Relaxed structures from a DFT study of S substituting for Ni at the (011) twin boundary in MnP-type NiSi

They can include metastable forms and reference structures, such as a clean host or a free molecule. Learned potentials proposed many of the starting structures, and made any amorphous part.

A slab (79 Ni, 1 S and 80 Si atoms), relaxed in r2SCAN with the first 24 atoms held:
160
Lattice="5.111 6.4961 0 -5.111 6.4961 0 0 0 40.47" pbc="T T F"
Si -0.293 2.347 19.711
Si 0.298 5.595 19.711
Si -0.293 8.843 19.711
Si 0.298 12.091 19.711
Si -2.95 4.055 20.719
Si 2.161 4.055 20.719
Si -2.156 7.303 20.719
Si 2.955 7.303 20.719
Ni 1.278 2.13 21.662
Ni -1.276 2.772 21.68
Ni -1.273 5.379 21.662
Ni 3.838 5.378 21.662
Ni -3.829 6.02 21.68
Ni 1.282 6.02 21.68
Ni 1.278 8.627 21.662
Ni -1.276 9.268 21.68
Si -0.399 0.802 22.62
Si 0.404 4.05 22.62
Si -0.399 7.298 22.62
Si 0.404 10.546 22.62
Si -2.842 5.568 23.636
Si 2.269 5.568 23.636
Si -2.263 8.816 23.636
Si 2.848 8.816 23.636
Si -2.956 5.705 6.501
Si 2.155 5.705 6.501
Si -2.151 8.953 6.502
Si 2.961 8.953 6.502
Ni 1.283 3.758 7.285
Ni -1.278 7.006 7.284
Ni 3.833 7.006 7.285
Ni 1.283 10.254 7.285
Ni -1.343 4.395 7.513
Ni -3.763 7.643 7.512
Ni 1.348 7.643 7.513
Ni -1.343 10.891 7.513
Si -0.347 2.458 8.21
Si 0.352 5.706 8.21
Si -0.347 8.954 8.21
Si 0.352 12.202 8.21
Si -2.885 4.22 9.26
Si 2.226 4.22 9.26
Si -2.221 7.468 9.26
Si 2.89 7.468 9.26
Ni 1.233 2.286 10.026
Ni -1.228 5.534 10.026
Ni 3.883 5.534 10.026
Ni 1.233 8.782 10.026
Ni -1.305 2.861 10.343
Ni -3.801 6.109 10.344
Ni 1.31 6.109 10.344
Ni -1.305 9.358 10.343
Si -0.355 0.924 11.128
Si 0.36 4.173 11.128
Si -0.355 7.421 11.128
Si 0.36 10.669 11.128
Si -2.197 5.813 12.092
Si 2.914 5.813 12.092
Si -2.909 9.061 12.092
Si 2.202 9.061 12.092
Ni -1.236 3.87 12.881
Ni -3.87 7.118 12.88
Ni 1.241 7.118 12.88
Ni -1.236 10.366 12.881
Ni 1.319 4.454 13.207
Ni -1.314 7.702 13.208
Ni 3.797 7.702 13.208
Ni 1.319 10.95 13.208
Si 0.365 2.51 13.997
Si -0.36 5.758 13.997
Si 0.365 9.006 13.997
Si -0.36 12.254 13.997
Si -2.194 4.118 14.961
Si 2.917 4.118 14.961
Si -2.912 7.365 14.961
Si 2.199 7.365 14.961
Ni -1.236 2.172 15.736
Ni -3.87 5.42 15.737
Ni 1.241 5.42 15.736
Ni -1.236 8.668 15.737
Ni 1.317 2.752 16.084
Ni -1.312 6.001 16.084
Ni 3.799 6 16.084
Ni 1.317 9.248 16.084
Si 0.368 0.805 16.876
Si -0.363 4.053 16.875
Si 0.369 7.301 16.876
Si -0.364 10.549 16.875
Si -2.903 5.648 17.825
Si 2.208 5.648 17.824
Si -2.203 8.897 17.824
Si 2.909 8.897 17.824
Ni 1.243 3.716 18.601
Ni -1.237 6.965 18.6
Ni 3.874 6.965 18.6
Ni 1.242 10.213 18.6
Ni -1.333 4.271 18.976
Ni -3.772 7.519 18.977
Ni 1.339 7.518 18.977
Ni -1.333 10.767 18.976
Ni -1.214 4.24 24.354
Ni -3.89 7.487 24.358
Ni 1.221 7.49 24.36
Ni -1.214 10.735 24.358
Ni 1.319 3.692 24.74
Ni -1.31 6.937 24.74
Ni 3.798 6.938 24.743
Ni 1.318 10.19 24.746
Si -0.344 2.372 25.51
Si 0.351 5.621 25.518
Si -0.343 8.868 25.522
Si 0.348 12.117 25.523
Si -2.181 4.029 26.466
Si 2.919 4.021 26.464
Si -2.915 7.262 26.465
Si 2.193 7.28 26.47
Ni 1.242 2.713 27.248
Ni -1.23 5.963 27.26
Ni 3.866 5.966 27.267
Ni 1.245 9.231 27.268
Ni -1.313 2.146 27.596
Ni -3.791 5.393 27.61
Ni 1.324 5.389 27.602
Ni -1.321 8.634 27.607
Si 0.333 0.838 28.385
Si -0.323 4.073 28.395
Si 0.353 7.336 28.372
Si -0.372 10.582 28.372
Si -2.16 5.675 29.347
Si -2.916 8.941 29.34
Si 2.212 8.917 29.343
Si 2.914 5.707 29.364
Ni 1.246 10.857 30.073
Ni 1.27 4.375 30.206
Ni -1.248 7.627 30.166
Ni 3.862 7.631 30.219
Ni -1.301 3.775 30.439
Ni -3.772 7.026 30.401
Ni 1.329 7.049 30.428
Ni -1.33 10.294 30.438
Si 0.397 2.46 31.223
Si -0.297 5.721 31.22
Si 0.315 8.984 31.217
Si -0.318 12.216 31.191
Si -2.954 3.951 32.186
Si -2.241 7.284 32.297
Si 2.2 4.052 32.385
Si 2.727 7.044 32.354
Ni -1.246 2.604 32.857
Ni -3.898 5.911 32.922
Ni -1.383 5.271 33.084
Ni -1.194 9.137 33.065
Ni 3.902 5.23 33.163
Ni 1.296 8.549 33.188
Ni 1.242 2.053 33.291
Si 0.306 4.059 33.805
Si -0.175 7.056 33.761
Si -0.443 0.711 33.88
Si 0.472 10.487 33.987
S -0.377 5.523 35.335

A slab (79 Ni, 1 S and 80 Si atoms), relaxed in r2SCAN with the first 24 atoms held:
160
Lattice="5.111 6.4961 0 -5.111 6.4961 0 0 0 40.47" pbc="T T F"
Si -0.293 2.347 19.711
Si 0.298 5.595 19.711
Si -0.293 8.843 19.711
Si 0.298 12.091 19.711
Si -2.95 4.055 20.719
Si 2.161 4.055 20.719
Si -2.156 7.303 20.719
Si 2.955 7.303 20.719
Ni 1.278 2.13 21.662
Ni -1.276 2.772 21.68
Ni -1.273 5.379 21.662
Ni 3.838 5.378 21.662
Ni -3.829 6.02 21.68
Ni 1.282 6.02 21.68
Ni 1.278 8.627 21.662
Ni -1.276 9.268 21.68
Si -0.399 0.802 22.62
Si 0.404 4.05 22.62
Si -0.399 7.298 22.62
Si 0.404 10.546 22.62
Si -2.842 5.568 23.636
Si 2.269 5.568 23.636
Si -2.263 8.816 23.636
Si 2.848 8.816 23.636
Si -2.957 5.705 6.501
Si 2.155 5.705 6.501
Si -2.151 8.954 6.502
Si 2.96 8.954 6.502
Ni 1.283 3.758 7.285
Ni -1.279 7.007 7.284
Ni 3.832 7.006 7.285
Ni 1.283 10.255 7.285
Ni -1.344 4.395 7.513
Ni -3.764 7.643 7.513
Ni 1.347 7.643 7.513
Ni -1.343 10.892 7.513
Si -0.347 2.458 8.21
Si 0.351 5.706 8.21
Si -0.347 8.954 8.21
Si 0.352 12.202 8.21
Si -2.886 4.22 9.261
Si 2.225 4.22 9.261
Si -2.221 7.468 9.26
Si 2.89 7.468 9.26
Ni 1.233 2.286 10.026
Ni -1.229 5.534 10.027
Ni 3.882 5.535 10.026
Ni 1.233 8.782 10.026
Ni -1.305 2.862 10.344
Ni -3.802 6.11 10.344
Ni 1.309 6.11 10.344
Ni -1.305 9.358 10.344
Si -0.355 0.925 11.129
Si 0.36 4.173 11.128
Si -0.356 7.421 11.129
Si 0.36 10.669 11.128
Si -2.197 5.814 12.093
Si 2.913 5.814 12.092
Si -2.909 9.061 12.092
Si 2.202 9.061 12.092
Ni -1.236 3.87 12.881
Ni -3.87 7.118 12.881
Ni 1.241 7.118 12.88
Ni -1.237 10.366 12.88
Ni 1.318 4.454 13.208
Ni -1.314 7.703 13.208
Ni 3.797 7.702 13.208
Ni 1.319 10.95 13.208
Si 0.365 2.51 13.998
Si -0.36 5.758 13.998
Si 0.364 9.006 13.997
Si -0.36 12.254 13.997
Si -2.194 4.118 14.962
Si 2.917 4.118 14.961
Si -2.912 7.366 14.962
Si 2.198 7.366 14.961
Ni -1.237 2.172 15.737
Ni -3.87 5.42 15.736
Ni 1.241 5.42 15.737
Ni -1.236 8.668 15.737
Ni 1.317 2.752 16.084
Ni -1.312 6.001 16.085
Ni 3.799 6 16.084
Ni 1.317 9.249 16.084
Si 0.368 0.805 16.875
Si -0.364 4.053 16.876
Si 0.368 7.302 16.876
Si -0.364 10.55 16.875
Si -2.904 5.648 17.825
Si 2.208 5.648 17.825
Si -2.203 8.897 17.824
Si 2.908 8.897 17.824
Ni 1.242 3.717 18.601
Ni -1.237 6.965 18.601
Ni 3.874 6.965 18.6
Ni 1.242 10.213 18.6
Ni -1.334 4.271 18.977
Ni -3.773 7.519 18.976
Ni 1.339 7.518 18.978
Ni -1.334 10.767 18.976
Ni -1.212 4.239 24.352
Ni -3.89 7.49 24.363
Ni 1.22 7.486 24.351
Ni -1.217 10.736 24.362
Ni 1.319 3.692 24.747
Ni -1.315 6.939 24.741
Ni 3.801 6.94 24.747
Ni 1.317 10.187 24.739
Si -0.339 2.373 25.515
Si 0.34 5.621 25.516
Si -0.346 8.866 25.519
Si 0.355 12.117 25.52
Si -2.184 4.021 26.457
Si 2.921 4.023 26.471
Si -2.918 7.273 26.473
Si 2.185 7.258 26.457
Ni 1.249 9.216 27.239
Ni 1.241 2.708 27.281
Ni -1.248 5.966 27.266
Ni 3.882 5.972 27.262
Ni -1.317 2.125 27.586
Ni -3.776 5.396 27.608
Ni 1.311 5.376 27.592
Ni -1.32 8.639 27.613
Si -0.317 10.578 28.348
Si 0.354 0.822 28.417
Si -0.38 4.078 28.367
Si 0.349 7.331 28.362
Si 2.921 5.658 29.327
Si 2.185 8.951 29.331
Si -2.199 5.708 29.375
Si -2.918 8.888 29.369
Ni 1.241 4.363 30.077
Ni 3.831 7.592 30.122
Ni -1.223 7.627 30.195
Ni 1.248 10.879 30.19
Ni -1.336 3.792 30.446
Ni 1.336 7.042 30.396
Ni -1.286 10.256 30.361
Ni -3.807 7.026 30.511
Si 0.291 2.453 31.173
Si -0.302 5.716 31.193
Si 0.391 8.975 31.236
Si -0.41 12.19 31.306
Si 2.258 4.049 32.098
Si -2.846 3.999 32.32
Si 2.81 7.259 32.272
Si -2.086 7.195 32.402
Ni -1.234 9.232 32.803
Ni -1.151 2.695 33.016
Ni -3.894 5.916 32.972
Ni 1.334 2.033 33.106
Ni -1.131 5.302 33.208
Ni 1.29 8.566 33.259
Ni 3.705 5.36 33.393
Si 0.591 4.064 33.839
Si -0.352 0.797 33.874
Si 0.326 10.467 33.878
Si 0.504 6.638 34.017
S 2.015 5.276 35.063

A slab (79 Ni, 1 S and 80 Si atoms), relaxed in r2SCAN with the first 24 atoms held:
160
Lattice="5.111 6.4961 0 -5.111 6.4961 0 0 0 40.47" pbc="T T F"
Si -0.293 2.347 19.711
Si 0.298 5.595 19.711
Si -0.293 8.843 19.711
Si 0.298 12.091 19.711
Si -2.95 4.055 20.719
Si 2.161 4.055 20.719
Si -2.156 7.303 20.719
Si 2.955 7.303 20.719
Ni 1.278 2.13 21.662
Ni -1.276 2.772 21.68
Ni -1.273 5.379 21.662
Ni 3.838 5.378 21.662
Ni -3.829 6.02 21.68
Ni 1.282 6.02 21.68
Ni 1.278 8.627 21.662
Ni -1.276 9.268 21.68
Si -0.399 0.802 22.62
Si 0.404 4.05 22.62
Si -0.399 7.298 22.62
Si 0.404 10.546 22.62
Si -2.842 5.568 23.636
Si 2.269 5.568 23.636
Si -2.263 8.816 23.636
Si 2.848 8.816 23.636
Si -2.956 5.704 6.503
Si 2.155 5.704 6.503
Si -2.151 8.952 6.504
Si 2.961 8.953 6.503
Ni 1.283 3.757 7.287
Ni -1.279 7.005 7.287
Ni 3.832 7.005 7.286
Ni 1.283 10.253 7.287
Ni -1.343 4.394 7.515
Ni -3.764 7.642 7.514
Ni 1.348 7.642 7.514
Ni -1.343 10.89 7.515
Si -0.347 2.457 8.211
Si 0.352 5.705 8.211
Si -0.347 8.953 8.211
Si 0.352 12.201 8.212
Si -2.885 4.219 9.262
Si 2.225 4.22 9.262
Si -2.221 7.468 9.262
Si 2.89 7.467 9.261
Ni 1.233 2.285 10.027
Ni -1.228 5.534 10.027
Ni 3.883 5.533 10.028
Ni 1.233 8.782 10.027
Ni -1.305 2.861 10.345
Ni -3.801 6.109 10.345
Ni 1.31 6.109 10.345
Ni -1.305 9.357 10.345
Si -0.355 0.924 11.13
Si 0.36 4.172 11.13
Si -0.355 7.42 11.13
Si 0.36 10.668 11.13
Si -2.197 5.813 12.093
Si 2.914 5.813 12.094
Si -2.909 9.061 12.093
Si 2.202 9.061 12.093
Ni -1.236 3.869 12.882
Ni -3.87 7.118 12.882
Ni 1.241 7.118 12.882
Ni -1.236 10.366 12.882
Ni 1.319 4.454 13.209
Ni -1.314 7.702 13.21
Ni 3.797 7.702 13.209
Ni 1.318 10.95 13.209
Si 0.365 2.51 13.998
Si -0.36 5.757 13.998
Si 0.365 9.006 13.998
Si -0.36 12.254 13.999
Si -2.194 4.118 14.963
Si 2.917 4.118 14.963
Si -2.912 7.365 14.963
Si 2.199 7.366 14.963
Ni -1.236 2.172 15.738
Ni -3.87 5.42 15.738
Ni 1.241 5.42 15.737
Ni -1.236 8.668 15.738
Ni 1.317 2.752 16.085
Ni -1.312 6 16.085
Ni 3.799 6.001 16.087
Ni 1.317 9.249 16.085
Si 0.369 0.806 16.877
Si -0.363 4.053 16.876
Si 0.368 7.302 16.877
Si -0.364 10.549 16.876
Si -2.903 5.649 17.825
Si 2.207 5.649 17.825
Si -2.203 8.897 17.825
Si 2.908 8.897 17.825
Ni 1.242 3.717 18.601
Ni -1.237 6.965 18.601
Ni 3.873 6.965 18.602
Ni 1.243 10.213 18.601
Ni -1.334 4.27 18.977
Ni -3.772 7.519 18.979
Ni 1.339 7.519 18.978
Ni -1.334 10.767 18.977
Ni -1.215 4.234 24.352
Ni -3.892 7.488 24.356
Ni 1.222 7.49 24.355
Ni -1.215 10.735 24.362
Ni 1.317 3.691 24.748
Ni -1.316 6.942 24.746
Ni 3.798 6.941 24.739
Ni 1.318 10.186 24.742
Si -0.338 2.365 25.53
Si 0.349 5.624 25.505
Si -0.335 8.865 25.51
Si 0.345 12.116 25.511
Si -2.192 4.01 26.456
Si 2.928 4.004 26.467
Si -2.943 7.255 26.467
Si 2.2 7.265 26.465
Ni -1.242 5.967 27.244
Ni 1.243 2.706 27.285
Ni 3.876 5.956 27.258
Ni 1.249 9.2 27.279
Ni -1.307 2.119 27.624
Ni -3.8 5.37 27.586
Ni 1.328 5.382 27.578
Ni -1.32 8.6 27.571
Si -0.363 4.093 28.32
Si 0.352 0.804 28.422
Si 0.351 7.31 28.382
Si -0.381 10.552 28.365
Si -2.196 5.697 29.326
Si 2.93 5.679 29.341
Si -2.897 8.911 29.356
Si 2.206 8.864 29.362
Ni 1.234 4.363 30.048
Ni 1.243 10.855 30.035
Ni -1.235 7.615 30.148
Ni 3.872 7.556 30.282
Ni -1.318 3.76 30.362
Ni 1.319 7.015 30.428
Ni -3.781 7.036 30.485
Ni -1.304 10.313 30.469
Si 0.337 2.499 31.245
Si -0.37 5.686 31.208
Si 0.381 8.979 31.238
Si -0.267 12.156 31.305
Si -2.86 4.048 32.053
Si 2.204 4.078 32.161
Si -2.19 7.299 32.281
Si 2.969 7.246 32.43
Ni -1.199 9.2 32.833
Ni 1.149 6.02 32.879
Ni -1.196 2.741 33.042
Ni -3.73 5.932 33.075
Ni 1.321 2.156 33.202
Ni -1.278 5.381 33.327
Ni 1.389 8.669 33.25
S 4.402 5.618 33.636
Si 0.52 4.125 33.975
Si -0.336 7.413 33.965
Si -2.94 4.063 34.411
Si -0.226 1.174 34.5

A slab (80 Ni and 80 Si atoms), relaxed in r2SCAN with the first 24 atoms held:
160
Lattice="5.111 6.4961 0 -5.111 6.4961 0 0 0 40.47" pbc="T T F"
Si -0.293 2.347 19.711
Si 0.298 5.595 19.711
Si -0.293 8.843 19.711
Si 0.298 12.091 19.711
Si -2.95 4.055 20.719
Si 2.161 4.055 20.719
Si -2.156 7.303 20.719
Si 2.955 7.303 20.719
Ni 1.278 2.13 21.662
Ni -1.276 2.772 21.68
Ni -1.273 5.379 21.662
Ni 3.838 5.378 21.662
Ni -3.829 6.02 21.68
Ni 1.282 6.02 21.68
Ni 1.278 8.627 21.662
Ni -1.276 9.268 21.68
Si -0.399 0.802 22.62
Si 0.404 4.05 22.62
Si -0.399 7.298 22.62
Si 0.404 10.546 22.62
Si -2.842 5.568 23.636
Si 2.269 5.568 23.636
Si -2.263 8.816 23.636
Si 2.848 8.816 23.636
Si -2.956 5.708 6.502
Si 2.155 5.708 6.502
Si -2.15 8.957 6.503
Si 2.961 8.957 6.503
Ni 1.283 3.761 7.286
Ni -1.278 7.009 7.285
Ni 3.833 7.009 7.285
Ni 1.283 10.257 7.286
Ni -1.343 4.398 7.514
Ni -3.763 7.646 7.513
Ni 1.348 7.646 7.513
Ni -1.343 10.894 7.514
Si -0.347 2.461 8.211
Si 0.352 5.709 8.211
Si -0.347 8.957 8.211
Si 0.352 12.205 8.211
Si -2.885 4.223 9.261
Si 2.226 4.223 9.261
Si -2.221 7.471 9.261
Si 2.89 7.471 9.261
Ni 1.233 2.289 10.027
Ni -1.228 5.537 10.027
Ni 3.883 5.537 10.027
Ni 1.233 8.785 10.027
Ni -1.305 2.864 10.344
Ni -3.801 6.112 10.345
Ni 1.31 6.112 10.345
Ni -1.305 9.36 10.344
Si -0.355 0.927 11.129
Si 0.36 4.175 11.129
Si -0.355 7.423 11.129
Si 0.36 10.671 11.129
Si -2.197 5.816 12.093
Si 2.914 5.816 12.093
Si -2.909 9.064 12.093
Si 2.202 9.064 12.093
Ni -1.236 3.872 12.882
Ni -3.87 7.12 12.881
Ni 1.241 7.12 12.881
Ni -1.236 10.369 12.882
Ni 1.319 4.457 13.208
Ni -1.314 7.705 13.208
Ni 3.797 7.705 13.209
Ni 1.319 10.953 13.208
Si 0.365 2.512 13.998
Si -0.36 5.76 13.998
Si 0.365 9.008 13.998
Si -0.36 12.256 13.998
Si -2.194 4.119 14.962
Si 2.917 4.119 14.962
Si -2.912 7.367 14.962
Si 2.199 7.367 14.962
Ni -1.236 2.173 15.738
Ni -3.87 5.422 15.738
Ni 1.241 5.422 15.737
Ni -1.236 8.67 15.737
Ni 1.317 2.753 16.085
Ni -1.312 6.002 16.086
Ni 3.799 6.002 16.086
Ni 1.317 9.25 16.085
Si 0.369 0.807 16.877
Si -0.363 4.054 16.876
Si 0.368 7.303 16.876
Si -0.363 10.55 16.876
Si -2.904 5.649 17.825
Si 2.207 5.649 17.825
Si -2.202 8.897 17.824
Si 2.909 8.897 17.825
Ni 1.242 3.717 18.601
Ni -1.237 6.965 18.601
Ni 3.874 6.966 18.601
Ni 1.243 10.213 18.601
Ni -1.333 4.271 18.977
Ni -3.772 7.519 18.979
Ni 1.339 7.519 18.978
Ni -1.334 10.767 18.977
Ni -1.215 4.235 24.353
Ni -3.892 7.485 24.353
Ni 1.222 7.488 24.357
Ni -1.216 10.734 24.358
Ni 1.319 3.691 24.745
Ni -1.313 6.94 24.741
Ni 3.797 6.94 24.745
Ni 1.317 10.187 24.742
Si -0.336 2.367 25.521
Si 0.351 5.621 25.51
Si -0.339 8.864 25.511
Si 0.341 12.114 25.514
Si -2.19 4.005 26.458
Si 2.926 4.01 26.466
Si -2.931 7.251 26.461
Si 2.193 7.263 26.469
Ni -1.237 5.96 27.244
Ni 1.251 2.703 27.28
Ni 3.87 5.956 27.275
Ni 1.237 9.2 27.273
Ni -1.309 2.121 27.602
Ni -3.799 5.366 27.586
Ni 1.329 5.382 27.593
Ni -1.321 8.607 27.58
Si -0.346 4.081 28.331
Si 0.365 0.81 28.395
Si 0.335 7.305 28.396
Si -0.385 10.553 28.37
Si -2.188 5.686 29.325
Si 2.194 8.861 29.335
Si 2.923 5.66 29.365
Si -2.895 8.92 29.362
Ni 1.246 10.841 30.022
Ni 1.238 4.355 30.114
Ni 3.876 7.584 30.143
Ni -1.253 7.598 30.182
Ni -1.315 3.751 30.358
Ni -3.777 7.03 30.467
Ni 1.31 7.009 30.454
Ni -1.312 10.293 30.474
Si 0.314 2.479 31.239
Si 0.363 8.971 31.23
Si -0.364 5.664 31.255
Si -0.266 12.187 31.261
Si -2.87 4.009 32.042
Si 2.188 3.971 32.253
Si -2.225 7.225 32.307
Si 2.898 7.223 32.286
Ni -1.21 9.13 32.848
Ni -3.825 5.875 33.049
Ni 1.18 5.914 32.952
Ni -1.246 2.683 33.053
Ni 3.811 5.293 33.14
Ni 1.254 2.059 33.214
Ni 1.364 8.623 33.219
Ni -1.315 5.295 33.347
Si -0.369 0.667 33.934
Si -0.341 7.33 33.902
Si 0.441 4.007 34.019
Si -3.13 4.047 34.382
